Relaxed structures: Fm-3m Al(100) on Pnma MoGe2(100)

15 cells of Al(100) on 4 of MoGe2(100), with [011] along [001]; the film is strained by +1.5% and −1.8% in the plane and +0.4% along its normal. The learned potential PET-MAD placed the film on the substrate, for up to three pairs of terminations. DFT then relaxed up to 6 Å on each side of the interface, with the rest of the substrate held and the rest of the film rigid, and the same atoms of each slab alone.

The interface (Al90Ge64Mo32), relaxed in r2SCAN+rVV10:
186
Lattice="0 8.5604 0 -13.805 0 0 0 0 38.4" pbc="T T F"
Ge -12.938 7.589 7.635
Ge -9.487 7.589 7.635
Ge -6.035 7.589 7.635
Ge -2.584 7.589 7.635
Ge -12.947 3.915 7.916
Ge -9.495 3.915 7.916
Ge -6.044 3.915 7.916
Ge -2.593 3.915 7.916
Mo -11.22 5.75 8.676
Mo -7.768 5.75 8.676
Mo -4.317 5.75 8.676
Mo -0.866 5.75 8.676
Mo -12.942 1.462 8.762
Mo -9.491 1.462 8.762
Mo -6.039 1.462 8.762
Mo -2.588 1.462 8.762
Ge -11.214 8.208 9.384
Ge -7.763 8.208 9.384
Ge -4.311 8.208 9.384
Ge -0.86 8.208 9.384
Ge -11.216 3.132 9.812
Ge -7.765 3.132 9.812
Ge -4.314 3.132 9.812
Ge -0.863 3.132 9.812
Ge -12.943 5.39 10.595
Ge -9.492 5.39 10.595
Ge -6.04 5.39 10.595
Ge -2.589 5.39 10.595
Ge -12.941 0.339 11.09
Ge -9.489 0.339 11.09
Ge -6.038 0.339 11.09
Ge -2.587 0.339 11.09
Mo -12.943 2.801 11.84
Mo -9.492 2.801 11.84
Mo -6.04 2.801 11.84
Mo -2.589 2.801 11.84
Mo -11.216 7.077 11.815
Mo -7.765 7.077 11.815
Mo -4.314 7.077 11.815
Mo -0.862 7.077 11.815
Ge -11.217 4.621 12.533
Ge -7.765 4.621 12.533
Ge -4.314 4.621 12.533
Ge -0.863 4.621 12.533
Ge -11.217 1.124 12.976
Ge -7.765 1.124 12.976
Ge -4.314 1.124 12.976
Ge -0.863 1.124 12.976
Ge -12.942 7.437 13.779
Ge -9.491 7.437 13.779
Ge -6.04 7.437 13.779
Ge -2.588 7.437 13.779
Ge -12.943 3.943 14.238
Ge -9.495 3.942 14.235
Ge -6.038 3.941 14.234
Ge -2.584 3.943 14.236
Mo -12.941 1.449 14.992
Mo -9.486 1.451 14.985
Mo -6.04 1.452 14.983
Mo -2.593 1.45 14.987
Mo -11.215 5.75 14.981
Mo -7.762 5.749 14.976
Mo -4.317 5.749 14.979
Mo -0.863 5.75 14.982
Ge -11.21 8.188 15.714
Ge -7.76 8.185 15.697
Ge -4.321 8.186 15.7
Ge -0.866 8.189 15.718
Ge -11.225 3.187 16.07
Ge -7.769 3.19 16.054
Ge -4.306 3.189 16.059
Ge -0.856 3.186 16.073
Ge -12.935 5.497 17.035
Ge -9.467 5.475 17.012
Ge -6.044 5.467 17.003
Ge -2.613 5.485 17.021
Ge -12.93 0.271 17.445
Ge -9.452 0.289 17.426
Ge -6.046 0.299 17.418
Ge -2.629 0.284 17.432
Mo -12.937 2.847 18.032
Mo -9.469 2.858 17.995
Mo -6.044 2.862 17.995
Mo -2.607 2.855 18.006
Mo -11.169 7.1 18.298
Mo -7.739 7.105 18.349
Mo -4.356 7.106 18.349
Mo -0.891 7.105 18.278
Ge -0.88 4.553 18.845
Ge -11.184 4.542 18.869
Ge -7.748 4.528 18.933
Ge -4.341 4.53 18.921
Ge -11.169 1.234 19.025
Ge -0.889 1.216 18.998
Ge -7.739 1.291 19.118
Ge -4.356 1.281 19.104
Al -6.117 5.928 20.565
Al -9.038 2.984 20.733
Al -6.103 2.987 20.697
Al -8.983 5.933 20.676
Al -6.117 8.496 20.713
Al -0.559 2.948 20.83
Al -11.752 2.953 20.83
Al -3.229 2.976 20.768
Al -3.313 5.9 20.767
Al -8.927 8.493 20.831
Al -11.696 5.873 20.881
Al -0.602 5.865 20.905
Al -3.332 8.463 20.862
Al -11.667 8.445 20.954
Al -0.6 8.44 20.969
Al -7.51 1.495 22.616
Al -4.753 1.488 22.634
Al -7.518 4.402 22.589
Al -4.758 4.393 22.629
Al -10.271 1.491 22.714
Al -1.997 1.484 22.734
Al -10.27 4.38 22.721
Al -7.505 7.174 22.708
Al -4.767 7.174 22.738
Al -13.036 1.479 22.77
Al -13.037 4.36 22.794
Al -1.999 4.368 22.756
Al -10.26 7.166 22.826
Al -13.034 7.163 22.886
Al -2.005 7.165 22.854
Al -6.139 2.925 24.644
Al -11.645 0.07 24.732
Al -8.877 0.07 24.693
Al -6.138 0.072 24.668
Al -3.392 0.07 24.707
Al -0.618 0.07 24.738
Al -11.644 2.914 24.678
Al -8.874 2.921 24.657
Al -3.395 2.916 24.665
Al -0.619 2.911 24.68
Al -11.646 5.748 24.749
Al -8.879 5.748 24.707
Al -3.39 5.747 24.722
Al -6.138 5.751 24.68
Al -0.618 5.748 24.756
Al -13.036 1.485 26.676
Al -10.275 1.485 26.676
Al -7.514 1.485 26.676
Al -4.753 1.485 26.676
Al -1.992 1.485 26.676
Al -13.036 4.339 26.676
Al -10.275 4.339 26.676
Al -7.514 4.339 26.676
Al -4.753 4.339 26.676
Al -1.992 4.339 26.676
Al -13.036 7.192 26.676
Al -10.275 7.192 26.676
Al -7.514 7.192 26.676
Al -4.753 7.192 26.676
Al -1.992 7.192 26.676
Al -11.659 0.059 28.693
Al -8.898 0.059 28.693
Al -6.137 0.059 28.693
Al -3.376 0.059 28.693
Al -0.615 0.059 28.693
Al -11.659 2.912 28.693
Al -8.898 2.912 28.693
Al -6.137 2.912 28.693
Al -3.376 2.912 28.693
Al -0.615 2.912 28.693
Al -11.659 5.766 28.693
Al -8.898 5.766 28.693
Al -6.137 5.766 28.693
Al -3.376 5.766 28.693
Al -0.615 5.766 28.693
Al -13.04 1.483 30.725
Al -10.278 1.483 30.725
Al -7.517 1.483 30.725
Al -4.756 1.483 30.725
Al -1.995 1.483 30.725
Al -13.04 4.337 30.725
Al -10.278 4.337 30.725
Al -7.517 4.337 30.725
Al -4.756 4.337 30.725
Al -1.995 4.337 30.725
Al -13.04 7.19 30.725
Al -10.278 7.19 30.725
Al -7.517 7.19 30.725
Al -4.756 7.19 30.725
Al -1.995 7.19 30.725

The strained slab of Fm-3m Al(100) alone (Al90), relaxed in r2SCAN+rVV10:
90
Lattice="0 8.5604 0 -13.805 0 0 0 0 24" pbc="T T F"
Al -11.651 0.045 7.041
Al -8.89 0.045 7.041
Al -6.129 0.045 7.041
Al -3.368 0.045 7.041
Al -0.607 0.045 7.041
Al -11.651 2.899 7.041
Al -8.89 2.899 7.041
Al -6.129 2.899 7.041
Al -3.368 2.899 7.041
Al -0.607 2.899 7.041
Al -11.651 5.752 7.041
Al -8.89 5.752 7.041
Al -6.129 5.752 7.041
Al -3.368 5.752 7.041
Al -0.607 5.752 7.041
Al -13.031 1.472 9.05
Al -10.27 1.472 9.05
Al -7.509 1.472 9.05
Al -4.748 1.472 9.05
Al -1.987 1.472 9.05
Al -13.031 4.325 9.05
Al -10.27 4.325 9.049
Al -7.509 4.325 9.049
Al -4.748 4.325 9.049
Al -1.987 4.325 9.05
Al -13.031 7.179 9.049
Al -10.27 7.179 9.05
Al -7.509 7.179 9.05
Al -4.748 7.179 9.049
Al -1.987 7.179 9.049
Al -11.65 0.045 11.013
Al -8.889 0.045 11.013
Al -6.128 0.045 11.013
Al -3.367 0.045 11.013
Al -0.606 0.045 11.013
Al -11.65 2.899 11.013
Al -8.889 2.899 11.013
Al -6.128 2.899 11.013
Al -3.367 2.899 11.013
Al -0.606 2.899 11.013
Al -11.65 5.752 11.013
Al -8.889 5.752 11.013
Al -6.128 5.752 11.013
Al -3.367 5.752 11.013
Al -0.606 5.752 11.013
Al -13.03 1.472 13.01
Al -10.269 1.472 13.01
Al -7.508 1.472 13.01
Al -4.747 1.472 13.01
Al -1.986 1.472 13.01
Al -13.03 4.326 13.01
Al -10.269 4.326 13.01
Al -7.508 4.326 13.01
Al -4.747 4.326 13.01
Al -1.986 4.326 13.01
Al -13.03 7.179 13.01
Al -10.269 7.179 13.01
Al -7.508 7.179 13.01
Al -4.747 7.179 13.01
Al -1.986 7.179 13.01
Al -11.653 0.046 15.027
Al -8.892 0.046 15.027
Al -6.131 0.046 15.027
Al -3.37 0.046 15.027
Al -0.609 0.046 15.027
Al -11.653 2.9 15.027
Al -8.892 2.9 15.027
Al -6.131 2.9 15.027
Al -3.37 2.9 15.027
Al -0.609 2.9 15.027
Al -11.653 5.753 15.027
Al -8.892 5.753 15.027
Al -6.131 5.753 15.027
Al -3.37 5.753 15.027
Al -0.609 5.753 15.027
Al -13.034 1.47 17.06
Al -10.273 1.47 17.06
Al -7.512 1.47 17.06
Al -4.751 1.47 17.06
Al -1.99 1.47 17.06
Al -13.034 4.324 17.06
Al -10.273 4.324 17.06
Al -7.512 4.324 17.06
Al -4.751 4.324 17.06
Al -1.99 4.324 17.06
Al -13.034 7.177 17.06
Al -10.273 7.177 17.06
Al -7.512 7.177 17.06
Al -4.751 7.177 17.06
Al -1.99 7.177 17.06
